Relaxed structures: Bi2Te2Se on PbI2

In the stack, the two sheets are strained by up to about 3% to share a cell.

The stack (Bi26I24Pb12Se13Te26), relaxed in r2SCAN+rVV10:
101
Lattice="15.6373 0 0 -7.8186 13.5423 0 0 0 28.7504" pbc="T T F"
I 2.606 0 6.969
I 10.423 0.001 6.967
I -1.302 2.255 6.968
I 6.515 2.258 6.966
I 2.609 4.514 6.967
I 10.425 4.512 6.966
I -1.303 6.768 6.967
I 6.518 6.772 6.966
I -5.213 9.027 6.968
I 2.606 9.03 6.967
I -1.306 11.285 6.967
I 6.516 11.287 6.969
Pb 0 -0.001 8.889
Pb 7.818 0.004 8.883
Pb 3.909 2.256 8.886
Pb 11.726 2.256 8.887
Pb -0.002 4.509 8.877
Pb 7.82 4.514 8.887
Pb 3.914 6.769 8.876
Pb 11.725 6.77 8.882
Pb -0.002 9.03 8.87
Pb 7.822 9.028 8.887
Pb -3.912 11.288 8.885
Pb 3.913 11.287 8.88
I 13.028 0.007 10.815
I 1.318 2.254 10.809
I 9.117 2.258 10.819
I -2.596 4.5 10.8
I 5.224 4.523 10.805
I 1.315 6.772 10.76
I 9.123 6.768 10.816
I -2.616 9.009 10.783
I 5.212 9.048 10.793
I 1.284 11.292 10.777
I 9.118 11.284 10.821
I -2.615 13.537 10.812
Te 6.936 0.52 14.524
Te 11.138 1.559 14.519
Te -0.306 2.604 14.527
Te 3.908 3.637 14.53
Te 8.127 4.681 14.516
Te -3.306 5.739 14.535
Te 5.12 7.792 14.54
Te 9.335 8.853 14.52
Te -2.085 9.907 14.548
Te 6.328 11.967 14.521
Te -5.101 13.023 14.516
Te 0.902 6.768 14.567
Te 2.129 10.927 14.553
Bi 0.311 0.168 16.27
Bi 4.517 1.21 16.271
Bi 8.73 2.253 16.268
Bi 12.94 3.292 16.273
Bi 1.513 4.331 16.284
Bi 5.724 5.377 16.275
Bi 9.931 6.422 16.271
Bi -1.499 7.462 16.291
Bi 2.72 8.504 16.293
Bi 6.929 9.548 16.274
Bi -4.506 10.59 16.275
Bi -0.293 11.632 16.284
Bi 3.924 12.673 16.277
Se 13.546 0.869 18.125
Se 2.115 1.903 18.124
Se 6.326 2.943 18.129
Se 10.532 3.995 18.131
Se -0.895 5.032 18.129
Se 3.316 6.067 18.129
Se 7.523 7.113 18.129
Se -3.907 8.16 18.129
Se 0.309 9.2 18.13
Se 4.522 10.24 18.127
Se 8.733 11.283 18.122
Se -2.696 12.323 18.127
Se 1.518 13.367 18.131
Bi 6.926 0.52 19.978
Bi 11.133 1.559 19.977
Bi -0.293 2.601 19.98
Bi 3.92 3.644 19.979
Bi 8.129 4.683 19.976
Bi -3.299 5.724 19.978
Bi 0.912 6.768 19.981
Bi 5.123 7.808 19.979
Bi 9.333 8.848 19.979
Bi -2.095 9.893 19.98
Bi 2.113 10.935 19.98
Bi 6.323 11.975 19.981
Bi -5.102 13.019 19.981
Te 0.31 0.17 21.721
Te 4.52 1.21 21.722
Te 8.731 2.253 21.722
Te 12.941 3.296 21.721
Te 1.513 4.336 21.721
Te 5.722 5.378 21.721
Te 9.932 6.421 21.722
Te -1.494 7.462 21.721
Te 2.716 8.504 21.721
Te 6.924 9.546 21.721
Te -4.502 10.587 21.721
Te -0.291 11.628 21.721
Te 3.92 12.671 21.721
